Relaxed surfaces of La3Bi5O12 (I-43m)

Miller indices refer to the conventional cell with roughly a = 11.4 Å. A slab's termination, or an adsorbate's site, needn't be the most stable one. Unless it was free, the lattice is the bulk crystal's, which may come from another functional.

A (100) slab (20 Bi, 12 La and 48 O atoms), relaxed in r2SCAN:
80
Lattice="11.3552 0 0 0 11.3552 0 0 0 27.118" pbc="T T F"
La 5.678 0 8.05
O 7.262 1.583 8.107
Bi 8.688 3.037 8.121
Bi 2.668 8.319 8.121
O 4.093 9.772 8.107
Bi 5.678 5.678 8.275
O 7.385 4.297 9.195
O 3.97 7.058 9.195
O 4.55 4.399 9.405
O 6.806 6.956 9.405
O 4.499 1.15 9.591
O 6.856 10.205 9.591
O 1.116 4.153 9.696
O 10.239 7.202 9.696
O 9.618 2.326 9.781
O 1.737 9.029 9.781
Bi 3.095 0.277 10.829
La 5.755 2.957 10.77
La 2.735 5.396 10.774
La 8.62 5.96 10.774
La 5.6 8.398 10.77
Bi 8.26 11.078 10.829
Bi 0.075 2.97 10.954
Bi 11.28 8.385 10.954
O 7.028 1.13 11.684
O 4.328 10.225 11.684
O 10.201 4.44 11.832
O 1.154 6.915 11.832
O 4.47 4.428 12.188
O 6.885 6.928 12.188
O 3.842 1.607 12.331
O 7.513 9.748 12.331
O 7.199 4.16 12.531
O 4.156 7.196 12.531
O 1.583 3.955 12.551
O 9.772 7.401 12.551
Bi 8.621 2.742 13.286
Bi 5.678 5.678 13.331
Bi 2.734 8.613 13.286
La 5.678 0 13.554
La 0 5.678 13.564
Bi 0 0 13.787
Bi 2.944 2.935 13.832
Bi 8.412 8.42 13.832
O 1.521 1.518 14.587
O 7.261 1.723 14.567
O 4.094 9.632 14.567
O 9.834 9.837 14.587
O 9.519 4.071 14.787
O 1.836 7.284 14.787
O 10.148 1.25 14.93
O 1.207 10.105 14.93
O 4.523 1.237 15.286
O 6.832 10.118 15.286
O 1.35 4.548 15.434
O 10.005 6.807 15.434
Bi 5.753 2.707 16.164
Bi 5.602 8.648 16.164
La 8.412 0.282 16.344
La 0.077 2.72 16.348
Bi 8.773 5.401 16.289
Bi 2.582 5.955 16.289
La 11.278 8.635 16.348
La 2.943 11.073 16.344
O 3.941 3.352 17.337
O 7.415 8.003 17.337
O 6.793 1.525 17.422
O 4.562 9.831 17.422
O 10.177 4.527 17.527
O 1.179 6.828 17.527
O 10.227 1.278 17.713
O 1.128 10.077 17.713
O 1.708 1.381 17.923
O 9.648 9.975 17.923
Bi 0 0 18.843
Bi 3.01 2.641 18.997
O 1.585 4.095 19.011
O 9.771 7.261 19.011
Bi 8.345 8.714 18.997
La 0 5.678 19.068

A (111) slab (40 Bi, 24 La and 96 O atoms), relaxed in r2SCAN with the first 68 atoms held:
160
Lattice="16.0587 0 0 8.0294 13.9073 0 0 0 27.6978" pbc="T T F"
O 6.408 3.699 11.384
O 9.651 3.699 11.384
O 8.029 6.508 11.384
O 14.437 3.456 11.728
O 17.68 3.456 11.728
O 10.212 10.775 11.728
O 21.906 10.775 11.728
O 11.834 13.583 11.728
O 20.284 13.583 11.728
Bi 2.237 1.292 12.116
Bi 13.821 1.292 12.116
Bi 8.029 11.324 12.116
La 6.022 1.159 12.304
La 10.037 1.159 12.304
La 4.015 4.636 12.304
La 12.044 4.636 12.304
Bi 16.059 4.736 12.268
La 6.022 8.113 12.304
La 10.037 8.113 12.304
Bi 12.131 11.539 12.268
Bi 19.987 11.539 12.268
Bi 8.029 4.636 12.41
Bi 13.821 7.98 12.492
Bi 18.296 7.98 12.492
Bi 16.059 11.855 12.492
O 3.947 2.279 12.749
O 12.112 2.279 12.749
O 8.029 9.35 12.749
O 13.769 6.036 13.211
O 18.349 6.036 13.211
O 12.112 8.906 13.211
O 20.006 8.906 13.211
O 14.402 12.872 13.211
O 17.715 12.872 13.211
O 8.029 1.991 13.322
O 5.739 5.958 13.322
O 10.32 5.958 13.322
O 16.059 4.393 14.376
O 11.834 11.711 14.376
O 20.284 11.711 14.376
O 14.437 8.335 14.662
O 17.68 8.335 14.662
O 16.059 11.144 14.662
O 5.847 1.503 15.006
O 10.212 1.503 15.006
O 4.225 4.312 15.006
O 11.834 4.312 15.006
O 6.408 8.092 15.006
O 9.651 8.092 15.006
Bi 8.029 2.052 15.394
Bi 5.792 5.927 15.394
Bi 10.267 5.927 15.394
Bi 3.928 2.268 15.546
Bi 12.131 2.268 15.546
Bi 8.029 9.372 15.546
La 14.051 5.795 15.582
La 18.066 5.795 15.582
La 12.044 9.272 15.582
La 20.073 9.272 15.582
La 14.051 12.748 15.582
La 18.066 12.748 15.582
Bi 16.059 9.272 15.688
Bi 16.059 2.583 15.77
Bi 10.267 12.616 15.77
Bi 21.851 12.616 15.77
O 8.029 0.078 16.027
O 4.082 6.914 16.027
O 11.976 6.914 16.027
O 3.952 2.281 8.07
O 12.107 2.281 8.07
O 8.029 9.344 8.07
O 16.059 2.017 8.343
O 9.776 12.899 8.343
O 22.342 12.899 8.343
O 14.175 6.343 8.428
O 17.942 6.343 8.428
O 12.581 9.104 8.428
O 19.536 9.104 8.428
O 14.465 12.367 8.428
O 17.653 12.367 8.428
Bi 12.196 7.041 8.946
Bi 19.922 7.041 8.946
Bi 16.059 13.732 8.946
La 3.892 0.03 8.996
La 12.167 0.03 8.996
La 1.972 3.355 8.996
La 14.087 3.355 8.996
La 6.11 10.522 8.996
La 9.949 10.522 8.996
Bi 0 0 9.141
Bi 5.594 3.23 9.126
Bi 10.465 3.23 9.126
Bi 8.029 7.448 9.126
Bi 16.059 6.701 9.333
Bi 13.832 10.557 9.333
Bi 18.285 10.557 9.333
O 16.059 4.697 9.604
O 12.097 11.559 9.604
O 20.02 11.559 9.604
O 5.807 1.26 9.907
O 10.252 1.26 9.907
O 3.995 4.399 9.907
O 12.064 4.399 9.907
O 6.217 8.248 9.907
O 9.841 8.248 9.907
O 2.304 1.33 10.084
O 13.755 1.33 10.084
O 8.029 11.247 10.084
O 12.349 7.13 11.023
O 19.769 7.13 11.023
O 16.059 13.556 11.023
O 14.359 3.601 16.464
O 17.759 3.601 16.464
O 10.298 10.635 16.464
O 21.82 10.635 16.464
O 11.998 13.579 16.464
O 20.12 13.579 16.464
O 16.059 6.584 16.614
O 13.731 10.616 16.614
O 18.387 10.616 16.614
O 4.289 2.476 17.597
O 11.769 2.476 17.597
O 8.029 8.954 17.597
O 16.059 1.884 17.859
O 9.661 12.965 17.859
O 22.456 12.965 17.859
O 13.837 6.187 18.236
O 18.28 6.187 18.236
O 12.276 8.89 18.236
O 19.841 8.89 18.236
O 14.498 12.738 18.236
O 17.619 12.738 18.236
Bi 8.029 0.187 18.476
Bi 4.177 6.86 18.476
Bi 11.882 6.86 18.476
Bi 16.059 6.601 18.71
Bi 13.746 10.607 18.71
Bi 18.371 10.607 18.71
La 3.948 0.082 18.875
La 12.111 0.082 18.875
Bi 5.745 3.317 18.903
Bi 10.314 3.317 18.903
La 2.045 3.378 18.875
La 14.014 3.378 18.875
Bi 8.029 7.273 18.903
La 6.126 10.447 18.875
La 9.933 10.447 18.875
Bi 0 0 18.976
O 16.059 4.638 19.304
O 12.046 11.588 19.304
O 20.071 11.588 19.304
O 2.296 1.325 19.646
O 13.763 1.325 19.646
O 8.029 11.256 19.646
O 5.855 1.433 19.67
O 10.203 1.433 19.67
O 4.169 4.355 19.67
O 11.89 4.355 19.67
O 6.343 8.12 19.67
O 9.716 8.12 19.67

A (211) slab (30 Bi, 18 La and 72 O atoms), relaxed in r2SCAN with the first 59 atoms held:
120
Lattice="9.8339 0 0 0 16.0587 0 0 0 30.3079" pbc="T T F"
La 1.639 2.007 12.323
La 1.639 14.051 12.323
O 9.213 5.739 12.486
Bi 1.451 5.792 12.456
Bi 1.451 10.267 12.456
O 9.213 10.32 12.486
O 9.102 2.29 12.565
O 9.102 13.769 12.565
O 4.341 2.182 12.667
O 4.341 13.876 12.667
O 7.275 8.029 13.037
O 2.657 0 13.155
Bi 4.729 0 13.216
O 2.084 4.082 13.443
Bi 4.882 4.101 13.432
O 2.084 11.976 13.443
Bi 4.882 11.957 13.432
O 6.989 3.804 13.603
O 6.989 12.255 13.603
Bi 5.105 8.029 13.747
Bi 8.383 2.237 14.508
Bi 8.383 13.821 14.508
La 8.195 6.022 14.641
O 1.063 6.408 14.62
O 1.063 9.651 14.62
La 8.195 10.037 14.641
O 5.824 6.373 14.765
O 5.824 9.686 14.765
O 0.719 1.622 14.864
O 0.719 14.437 14.864
O 9.102 3.947 15.434
O 9.102 12.112 15.434
O 4.341 3.804 15.476
O 4.341 12.255 15.476
O 3.711 8.029 15.557
Bi 1.745 0 15.8
La 1.639 4.015 15.8
La 1.639 12.044 15.8
Bi 1.604 8.029 15.9
O 8.64 8.029 15.878
La 4.917 6.022 16.959
La 4.917 10.037 16.959
Bi 4.729 2.237 17.092
O 2.657 2.29 17.122
O 2.657 13.769 17.122
Bi 4.729 13.821 17.092
O 2.546 5.739 17.2
O 2.546 10.32 17.2
O 7.619 5.847 17.303
O 7.619 10.212 17.303
O 0.719 0 17.672
O 5.935 8.029 17.791
Bi 8.007 8.029 17.852
O 5.362 3.947 18.079
Bi 8.159 3.928 18.068
O 5.362 12.112 18.079
Bi 8.159 12.131 18.068
O 0.433 4.225 18.239
O 0.433 11.834 18.239
Bi 8.048 2.016 8.028
O 6.125 2.567 8.032
O 6.125 13.491 8.032
Bi 8.048 14.042 8.028
O 9.074 3.633 8.802
O 9.074 12.426 8.802
Bi 1.639 3.908 8.938
Bi 1.639 12.15 8.938
Bi 1.75 0 9.044
O 3.81 0 9.094
O 3.728 4.53 9.284
O 3.728 11.529 9.284
O 2.244 2.062 9.771
O 2.244 13.996 9.771
La 4.926 1.999 9.913
La 4.926 14.06 9.913
O 7.688 1.536 10.063
O 7.688 14.522 10.063
O 7.036 6.401 10.291
O 7.036 9.658 10.291
Bi 4.969 5.755 10.456
Bi 4.969 10.304 10.456
O 0.612 0 10.935
O 5.881 3.996 10.914
O 1.003 4.278 10.857
O 1.003 11.78 10.857
O 5.881 12.063 10.914
La 8.243 4.03 11.111
Bi 8.123 8.029 11.132
La 8.243 12.029 11.111
O 5.584 0 11.29
Bi 8.197 0 11.427
Bi 8.327 0 18.174
O 9.023 1.71 19.111
O 9.023 14.348 19.111
O 4.425 1.638 19.189
Bi 1.78 5.647 19.174
Bi 1.78 10.412 19.174
O 4.425 14.421 19.189
La 1.635 1.939 19.41
La 1.635 14.119 19.41
O 4.201 6.44 19.486
O 4.201 9.619 19.486
O 7.061 0 20.003
O 2.696 4.054 20.008
Bi 5.322 8.029 19.993
O 2.696 12.005 20.008
O 7.513 4.141 20.052
O 7.513 11.917 20.052
La 5.08 3.761 20.396
La 5.08 12.297 20.396
O 2.343 0 20.548
Bi 4.932 0 20.633
La 8.116 1.932 21.342
La 8.116 14.126 21.342
O 0.662 1.946 21.562
O 0.662 14.113 21.562
O 5.822 2.183 21.686
O 5.822 13.876 21.686
Bi 1.083 0 22.43
O 8.748 0 22.516

A (321) slab (40 Bi, 24 La and 96 O atoms), relaxed in r2SCAN with the first 74 atoms held:
160
Lattice="9.8339 0 0 -3.278 24.5301 0 0 0 29.4732" pbc="T T F"
Bi 5.023 5.256 12.051
La 1.639 11.389 12.051
O 4.341 11.772 12.104
La 4.917 23.654 12.051
O -0.732 11.71 12.239
O 0.433 17.705 12.21
O 2.546 23.886 12.341
O 2.546 9.201 12.438
O -2.215 23.761 12.422
O 7.619 9.053 12.452
Bi -1.827 21.514 12.549
O 5.935 21.526 12.489
O 4.341 14.956 12.717
La 4.917 9.199 12.81
La 1.639 15.331 12.81
O 5.935 2.758 12.916
Bi 8.007 2.815 12.896
O -0.732 14.964 12.865
O 6.989 13.187 13.33
Bi 1.827 19.073 13.394
Bi 1.604 0.971 13.535
O 8.64 0.95 13.543
O 3.711 0.646 13.648
O 2.084 13.126 13.645
Bi 8.007 7.209 13.742
Bi 4.882 13.122 13.667
O 5.935 7.255 13.782
O 3.997 4.903 13.89
O 3.997 19.61 13.86
O 2.546 17.219 13.981
O -2.215 17.351 14.049
Bi 1.827 23.467 14.24
La 8.195 10.951 14.327
La 4.917 17.083 14.327
O 5.824 10.628 14.511
O 3.997 22.795 14.473
Bi 1.827 4.768 14.588
O 1.063 10.714 14.632
Bi 1.604 8.685 15.02
O 8.64 8.702 15.034
La 4.917 2.628 15.086
O 7.619 3.011 15.138
La -1.639 14.893 15.086
Bi 5.023 21.026 15.086
O 3.711 8.945 15.245
O 2.546 2.949 15.274
O 5.824 15.125 15.376
O 1.063 0.292 15.487
O 5.824 0.441 15.472
O -0.621 12.765 15.524
O 1.063 15 15.457
Bi 1.451 12.753 15.584
La 8.195 0.438 15.844
O 7.619 6.196 15.751
La 4.917 6.571 15.844
O 2.546 6.203 15.9
Bi -1.827 18.585 15.931
O 5.935 18.527 15.951
O 0.433 4.426 16.364
Bi 5.105 10.312 16.429
O -1.194 16.719 16.577
Bi 1.604 16.74 16.57
O 5.362 4.366 16.68
Bi 8.159 4.361 16.701
O 3.711 16.416 16.683
Bi -1.827 22.979 16.777
O 5.935 23.025 16.817
O 7.275 10.85 16.895
O 3.997 20.672 16.924
O 5.824 8.458 17.015
O 1.063 8.591 17.084
Bi 5.105 14.706 17.275
La 1.639 2.19 17.362
La 8.195 8.323 17.362
Bi 5.277 21.922 8.309
O -2.593 22.596 8.436
O 1.031 20.565 9.006
O 5.988 20.176 9.061
Bi 8.62 1.848 9.197
La -1.418 20.093 9.171
O -0.65 18.09 9.398
O 0.402 3.167 9.537
O 4.008 18.014 9.614
O 0.986 24.006 9.815
La 1.591 18.125 9.884
La -1.458 23.97 9.895
O 2.931 10.346 9.95
Bi 4.671 11.47 10.033
O 9.386 0.219 10.108
O 4.092 22.208 10.101
Bi 1.692 21.966 10.396
Bi 4.539 16.181 10.537
Bi 2.328 8.333 10.576
O 5.829 9.907 10.576
O -0.85 21.886 10.744
O 7.344 1.974 10.832
O 3.842 3.969 10.804
Bi 8.295 10.082 10.806
O 2.479 16.087 10.788
O 0.338 9.197 10.903
O 2.486 1.552 10.952
Bi 1.792 3.456 11.089
O 0.836 13.421 11.057
La 4.915 19.641 11.179
La 4.875 1.234 11.283
Bi -1.211 13.644 11.4
O -2.177 19.54 11.543
O 2.474 19.636 11.49
O 4.009 7.059 11.595
Bi -1.687 17.466 11.956
O 5.403 17.478 11.983
O 7.307 13.897 17.322
Bi 1.764 20.511 17.46
O 9.12 1.939 17.58
O 4.258 2.038 17.606
Bi -1.259 12.454 17.836
O 2.126 0.033 17.971
La 1.741 6.114 18.129
O 2.408 18.647 18.103
O -2.211 18.778 18.101
Bi 1.597 24.251 18.126
La 4.88 18.383 18.234
O 6.952 0.313 18.26
O 4.327 6.338 18.328
O -0.608 6.47 18.374
O 1.099 15.959 18.474
O 5.948 16.134 18.455
Bi 4.911 3.709 18.583
O 2.433 22.161 18.631
O -2.107 22.063 18.741
O 2.797 4.054 18.909
Bi 1.4 9.653 18.911
La -1.559 16.349 18.921
La 4.942 22.211 18.976
Bi 4.99 8.03 19.176
O 0.513 20.284 19.271
O -0.603 13.894 19.394
Bi 8.33 1.427 19.479
O 6.928 7.323 19.504
O 2.468 8.061 19.528
O -0.434 8.967 19.591
O 5.618 20.104 19.715
Bi 1.438 14.353 19.793
Bi -1.638 19.992 19.792
O 0.936 2.159 19.989
O 5.951 24.223 19.962
O 0.984 24.283 20.084
O -0.83 17.869 20.31
La -1.484 23.851 20.292
O 0.701 5.296 20.365
Bi 8.905 6.933 20.357
La 1.572 17.981 20.414
O 3.955 18.033 20.397
Bi 1.891 3.69 20.85
La 1.521 21.831 20.958
O 3.922 21.811 21.068
O 1.265 15.655 21.247
O -0.682 22.229 21.435
Bi 4.391 19.769 21.596
O 2.205 19.731 21.793

A (110) slab (40 Bi, 24 La and 96 O atoms), relaxed in r2SCAN with the first 64 atoms held:
160
Lattice="9.8339 0 0 -3.278 18.543 0 0 0 31.6987" pbc="T T F"
O 4.341 4.96 12.045
O 6.989 6.832 12.045
O -2.215 14.231 12.045
O 0.433 16.104 12.045
O 2.657 3.314 13.559
Bi 4.729 3.344 13.612
Bi 8.383 5.927 13.612
O -0.732 7.871 13.559
Bi -1.827 12.616 13.612
O 5.935 12.585 13.559
Bi 1.827 15.199 13.612
O 2.546 17.143 13.559
O 4.341 7.768 13.667
O -2.215 17.04 13.667
La 1.639 1.159 13.842
La 1.639 8.113 13.842
La 4.917 10.43 13.842
La 4.917 17.384 13.842
O 9.102 1.035 14.193
O 4.341 1.179 14.228
O 0.719 5.572 14.228
O 2.546 10.306 14.193
O 7.619 10.451 14.228
O 3.997 14.844 14.228
O 6.989 0.243 15.849
Bi 8.383 2.052 15.849
O 0.719 2.763 15.849
Bi 1.745 4.636 15.849
Bi 4.729 7.219 15.849
O 2.657 7.28 15.849
O 5.362 9.193 15.849
Bi 8.159 9.171 15.849
O 0.433 9.515 15.849
Bi 1.827 11.324 15.849
O 3.997 12.035 15.849
Bi 5.023 13.907 15.849
Bi -1.827 16.491 15.849
O 5.935 16.552 15.849
Bi 1.604 18.443 15.849
O -1.194 18.465 15.849
O 9.102 1.035 17.506
O 4.341 1.179 17.471
O 0.719 5.572 17.471
O 2.546 10.306 17.506
O 7.619 10.451 17.471
O 3.997 14.844 17.471
La 1.639 1.159 17.857
La 1.639 8.113 17.857
La 4.917 10.43 17.857
La 4.917 17.384 17.857
O 4.341 7.768 18.032
O -2.215 17.04 18.032
O 2.657 3.314 18.14
Bi 4.729 3.344 18.087
Bi 8.383 5.927 18.087
O -0.732 7.871 18.14
Bi -1.827 12.616 18.087
O 5.935 12.585 18.14
Bi 1.827 15.199 18.087
O 2.546 17.143 18.14
O 4.341 4.96 19.654
O 6.989 6.832 19.654
O -2.215 14.231 19.654
O 0.433 16.104 19.654
O 6.275 3.078 7.789
O 7.163 7.317 7.811
O 3.829 5.322 7.873
Bi 1.673 4.604 7.992
Bi -1.434 8.964 8.049
O -0.6 4.117 8.063
Bi 8.087 2.374 8.231
Bi 5.029 6.939 8.302
O 7.396 10.247 9.242
O 1.001 6.035 9.317
O -0.703 14.892 9.517
La 4.956 3.4 9.692
O 2.294 3.523 9.697
La 8.279 5.624 9.733
O 5.904 5.732 9.675
O 4.013 14.921 9.658
O 3.925 1.318 9.765
O -0.667 8.062 9.825
La -1.508 12.909 9.95
Bi 4.547 16.926 9.92
Bi 5.075 10.685 10.048
O 0.933 12.483 10.03
La 1.535 14.988 9.966
Bi 1.864 1.279 10.056
Bi 1.525 8.12 10.085
O 2.497 17.2 10.136
O 7.647 3.137 10.157
O 5.977 12.493 10.191
O 0.947 9.547 11.607
O 3.673 11.426 11.553
O 7.622 0.371 11.67
O 0.522 2.317 11.658
O 2.072 7.004 11.723
O 5.859 9.668 11.7
Bi -1.675 16.298 11.703
La 4.918 0.044 11.783
O 2.456 0.276 11.793
O -0.657 5.181 11.846
Bi 4.902 6.984 11.765
La 4.888 13.933 11.771
O 5.34 16.265 11.76
O 5.462 2.435 11.916
La 1.658 4.627 11.864
La 8.178 9.283 11.877
O -1.177 11.6 11.925
Bi 1.551 11.71 11.863
O 2.452 14.095 11.976
Bi 8.181 2.298 12.09
Bi 8.181 2.298 19.609
O 2.452 14.095 19.723
O 5.462 2.435 19.782
La 1.658 4.627 19.835
La 8.178 9.283 19.821
O -1.177 11.6 19.774
Bi 1.551 11.71 19.836
La 4.918 0.044 19.916
O 2.456 0.276 19.905
O -0.657 5.181 19.853
Bi 4.902 6.984 19.933
La 4.888 13.933 19.928
O 5.34 16.265 19.939
O 7.622 0.371 20.029
O 0.522 2.317 20.041
O 2.072 7.004 19.976
O 5.859 9.668 19.999
Bi -1.675 16.298 19.996
O 0.947 9.547 20.092
O 3.673 11.426 20.146
O 7.647 3.137 21.542
O 5.977 12.493 21.508
Bi 1.864 1.279 21.643
Bi 1.525 8.12 21.614
O 2.497 17.2 21.563
Bi 5.075 10.685 21.651
O 0.933 12.483 21.668
La -1.508 12.909 21.749
La 1.535 14.988 21.733
Bi 4.547 16.926 21.779
O 3.925 1.318 21.934
O -0.667 8.062 21.874
La 4.956 3.4 22.007
O 2.294 3.523 22.002
La 8.279 5.624 21.966
O 5.904 5.732 22.024
O 4.013 14.921 22.041
O -0.703 14.892 22.181
O 1.001 6.035 22.381
O 7.396 10.247 22.457
Bi 5.029 6.939 23.396
Bi 8.087 2.374 23.468
O -0.6 4.117 23.636
Bi -1.434 8.964 23.649
Bi 1.673 4.604 23.707
O 3.829 5.322 23.826
O 6.275 3.078 23.909
O 7.163 7.317 23.887
